Relaxed structures: P41212 MgAs4(100) on Pnma Bi2S3(100)

2 cells of MgAs4(100) on 4 of Bi2S3(100), with [010] along [001]; the film is strained by +2.8% and +0.6% in the plane and −1.4% along its normal. The learned potential PET-MAD placed the film on the substrate, for up to three pairs of terminations. DFT then relaxed up to 6 Å on each side of the interface, with the rest of the substrate held and the rest of the film rigid, and the same atoms of each slab alone.

The strained slab of P41212 MgAs4(100) alone (144 As and 36 Mg atoms), relaxed in r2SCAN+rVV10:
180
Lattice="0 11.1017 0 -15.9449 0 0 0 0 38.4" pbc="T T F"
As -11.556 7.987 6.977
As -12.325 1.658 7.167
Mg -9.422 9.453 7.257
As -13.948 10.774 7.501
As -7.154 2.957 7.569
Mg -7.824 5.494 7.554
As -7.246 8.136 7.752
As -10.31 6.243 8.125
As -10.331 0.66 8.244
As -13.818 5.146 8.217
As -12.729 9.054 8.839
As -12.973 3.037 9.13
As -15.387 0.458 9.328
As -15.736 5.807 9.349
Mg -5.703 9.872 9.283
As -8.64 2.225 9.351
Mg -5.591 4.222 9.362
As -3.566 0.503 9.557
As -3.559 6.03 9.636
As -8.716 7.497 9.637
As -11.576 4.988 9.846
As -0.634 9.49 9.975
As -11.388 10.623 10.107
As -0.839 3.77 10.195
As -7.713 0.145 10.372
As -7.653 5.527 10.587
As -4.696 2.232 10.841
As -4.707 7.84 10.796
Mg -13.574 6.744 10.957
Mg -13.517 1.057 11.092
As -2.254 10.746 11.405
Mg -9.529 3.896 11.575
As -2.359 5.16 11.566
Mg -9.49 9.529 11.575
As -15.496 8.361 11.893
As -15.487 2.767 12.006
As -6.362 1.016 12.174
As -6.272 6.608 12.259
As -11.502 2.277 12.401
As -11.48 7.83 12.385
As -3.453 8.93 12.574
As -3.523 3.311 12.675
As -14.232 4.63 12.872
As -14.232 10.181 12.872
As -7.509 2.942 13.065
As -7.509 8.493 13.065
As -10.258 0.459 13.455
As -10.258 6.01 13.455
Mg -1.512 1.748 13.569
Mg -1.512 7.299 13.569
Mg -5.513 4.519 14.137
Mg -5.513 10.07 14.137
As -12.72 3.237 14.264
As -12.72 8.788 14.264
As -15.497 0.164 14.652
As -15.497 5.715 14.652
As -8.752 1.847 14.852
As -8.752 7.398 14.852
As -3.511 0.621 15.055
As -3.511 6.172 15.055
As -11.5 5.062 15.32
As -11.5 10.612 15.32
As -0.775 3.826 15.531
As -0.775 9.377 15.531
As -7.497 5.516 15.729
As -7.497 11.067 15.729
As -4.748 2.442 16.111
As -4.748 7.992 16.111
Mg -13.494 1.154 16.236
Mg -13.494 6.705 16.236
Mg -9.496 3.934 16.801
Mg -9.496 9.485 16.801
As -2.287 5.22 16.929
As -2.287 10.771 16.929
As -15.456 2.743 17.311
As -15.456 8.294 17.311
As -6.254 1.059 17.516
As -6.254 6.61 17.516
As -11.492 2.283 17.718
As -11.492 7.834 17.718
As -3.51 3.392 17.98
As -3.51 8.943 17.98
As -14.232 4.63 18.196
As -14.232 10.181 18.196
As -7.509 2.942 18.389
As -7.509 8.493 18.389
As -10.258 0.459 18.778
As -10.258 6.01 18.778
Mg -1.512 1.748 18.892
Mg -1.512 7.299 18.892
Mg -5.513 4.519 19.46
Mg -5.513 10.07 19.46
As -12.72 3.237 19.587
As -12.72 8.788 19.587
As -15.497 0.164 19.976
As -15.497 5.715 19.976
As -8.752 1.847 20.175
As -8.752 7.398 20.175
As -3.511 0.621 20.379
As -3.511 6.172 20.379
As -11.5 5.062 20.643
As -11.5 10.612 20.643
As -0.775 3.826 20.855
As -0.775 9.377 20.855
As -7.497 5.516 21.052
As -7.497 11.067 21.052
As -4.748 2.442 21.434
As -4.748 7.992 21.434
Mg -13.494 1.154 21.559
Mg -13.494 6.705 21.559
Mg -9.496 3.934 22.124
Mg -9.496 9.485 22.124
As -2.287 5.22 22.252
As -2.287 10.771 22.252
As -15.456 2.743 22.634
As -15.456 8.294 22.634
As -6.254 1.059 22.839
As -6.254 6.61 22.839
As -11.492 2.283 23.042
As -11.492 7.834 23.042
As -3.51 3.392 23.303
As -3.51 8.943 23.303
As -14.232 4.63 23.519
As -14.232 10.181 23.519
As -7.509 2.942 23.712
As -7.509 8.493 23.712
As -10.258 0.459 24.101
As -10.258 6.01 24.101
Mg -1.512 1.748 24.215
Mg -1.512 7.299 24.215
Mg -5.513 4.519 24.784
Mg -5.513 10.07 24.784
As -12.72 3.237 24.91
As -12.72 8.788 24.91
As -15.497 0.164 25.299
As -15.497 5.715 25.299
As -8.752 1.847 25.498
As -8.752 7.398 25.498
As -3.511 0.621 25.702
As -3.511 6.172 25.702
As -11.488 5.047 25.949
As -11.488 10.598 25.949
As -0.801 3.826 26.067
As -0.801 9.377 26.067
As -7.49 5.535 26.428
As -7.49 11.085 26.428
As -4.702 2.469 26.782
As -4.702 8.02 26.782
Mg -13.473 1.107 26.885
Mg -13.473 6.658 26.885
Mg -9.52 3.981 27.486
As -2.307 5.122 27.53
Mg -9.52 9.532 27.486
As -2.307 10.673 27.53
As -15.406 2.774 27.749
As -15.406 8.325 27.749
As -6.176 1.07 28.201
As -6.176 6.621 28.201
As -11.553 2.359 28.36
As -11.553 7.91 28.36
As -3.506 3.367 28.694
As -3.506 8.918 28.694
As -14.502 4.751 28.839
As -14.502 10.302 28.839
Mg -1.382 1.627 29.088
As -7.662 2.789 29.103
Mg -1.382 7.178 29.088
As -7.662 8.34 29.103
As -10.445 0.466 29.475
As -10.445 6.017 29.475
As -12.87 3.39 30.133
As -12.87 8.941 30.133
As -8.473 1.153 30.561
As -0.037 5.485 30.632
As -8.473 6.703 30.561
As -0.037 11.036 30.632
Mg -13.74 1.047 31.11
Mg -13.74 6.598 31.11
As -11.609 5.039 31.38
As -11.609 10.59 31.38
